Relaxed structures: Fm-3m Au(110) on Fm-3m CaS(100)

4 cells of Au(110) on 3 of CaS(100), with [1-10] along [001]; the film is strained by +3.7% and −2.2% in the plane and −1.3% along its normal. The learned potential PET-MAD placed the film on the substrate, for up to three pairs of terminations. DFT then relaxed up to 6 Å on each side of the interface, with the rest of the substrate held and the rest of the film rigid, and the same atoms of each slab alone.

The interface (Au32Ca21S21), relaxed in r2SCAN+rVV10:
74
Lattice="4.0193 4.0193 0 -8.0386 4.0193 0 0 0 43.2" pbc="T T F"
S -2.006 2.008 6.823
S -6.026 6.027 6.823
S -2.007 6.027 6.823
Ca -4.016 4.017 6.904
Ca 0.003 4.017 6.904
Ca -4.016 8.036 6.904
S 0 -0.001 9.697
Ca -2.007 2.009 9.663
S -4.019 4.019 9.697
S 0.001 4.019 9.697
Ca -6.027 6.028 9.663
Ca -2.007 6.028 9.663
Ca 0 0 12.52
S -2.01 2.01 12.52
S 2.01 2.01 12.52
Ca -4.019 4.019 12.52
Ca 0 4.019 12.52
S -2.01 6.029 12.52
S 0 0 15.362
Ca -2.01 2.01 15.362
Ca 2.01 2.01 15.362
S -4.019 4.019 15.362
S 0 4.019 15.362
Ca -2.01 6.029 15.362
Ca 0 0 18.204
S -2.01 2.01 18.204
S 2.01 2.01 18.204
Ca -4.019 4.019 18.204
Ca 0 4.019 18.204
S -2.01 6.029 18.204
Ca -1.993 1.995 21.03
S -4.004 4.004 21.038
S -0.014 4.035 21.039
Ca -2.025 6.044 21.029
S 0 -0.001 21.056
Ca 2.009 2.01 21.056
S 2.008 2.009 23.826
Ca -4.035 4.026 23.84
Ca 0.009 4.007 23.842
S -2.007 2.011 23.89
S -2.01 6.025 23.887
Ca -4.021 8.034 23.968
Au -1.519 1.591 26.337
Au -2.401 6.496 26.338
Au 0.587 3.514 26.644
Au -4.495 4.569 26.653
Au -7.017 5.017 27.706
Au -4.934 7.086 27.7
Au -3.972 2.031 27.764
Au -1.954 4.036 27.756
Au -1.469 1.509 29.176
Au -2.475 6.532 29.177
Au 0.552 3.503 29.37
Au -4.492 4.531 29.375
Au -3.985 2.001 30.671
Au -1.975 4.011 30.672
Au -7.013 5.004 30.662
Au -4.977 7.041 30.661
Au -1.475 1.498 32.129
Au 0.535 3.508 32.129
Au -4.489 4.512 32.129
Au -2.48 6.522 32.129
Au -3.984 2.003 33.506
Au -1.974 4.013 33.506
Au -6.998 5.018 33.506
Au -4.988 7.027 33.506
Au -1.471 1.495 35.107
Au 0.538 3.505 35.107
Au -4.486 4.51 35.107
Au -2.476 6.519 35.107
Au -3.982 1.996 36.317
Au -1.972 4.006 36.317
Au -6.996 5.011 36.317
Au -4.987 7.02 36.317

The strained slab of Fm-3m Au(110) alone (Au32), relaxed in r2SCAN+rVV10:
32
Lattice="4.0193 4.0193 0 -8.0386 4.0193 0 0 0 23.04" pbc="T T F"
Au -1.455 1.515 6.619
Au 0.555 3.524 6.619
Au -4.468 4.529 6.622
Au -2.458 6.538 6.622
Au -3.968 2.014 7.822
Au -1.959 4.024 7.823
Au -6.984 5.029 7.819
Au -4.974 7.039 7.82
Au -1.47 1.499 9.412
Au 0.54 3.509 9.411
Au -4.485 4.514 9.413
Au -2.477 6.524 9.413
Au -3.986 1.999 10.773
Au -1.976 4.009 10.773
Au -7 5.015 10.772
Au -4.991 7.024 10.772
Au -1.477 1.496 12.262
Au 0.533 3.505 12.262
Au -4.491 4.51 12.262
Au -2.481 6.52 12.262
Au -3.985 2.001 13.639
Au -1.975 4.011 13.639
Au -7 5.015 13.639
Au -4.99 7.025 13.639
Au -1.473 1.493 15.239
Au 0.537 3.503 15.239
Au -4.487 4.508 15.239
Au -2.478 6.517 15.239
Au -3.983 1.994 16.45
Au -1.974 4.003 16.45
Au -6.998 5.008 16.45
Au -4.988 7.018 16.45
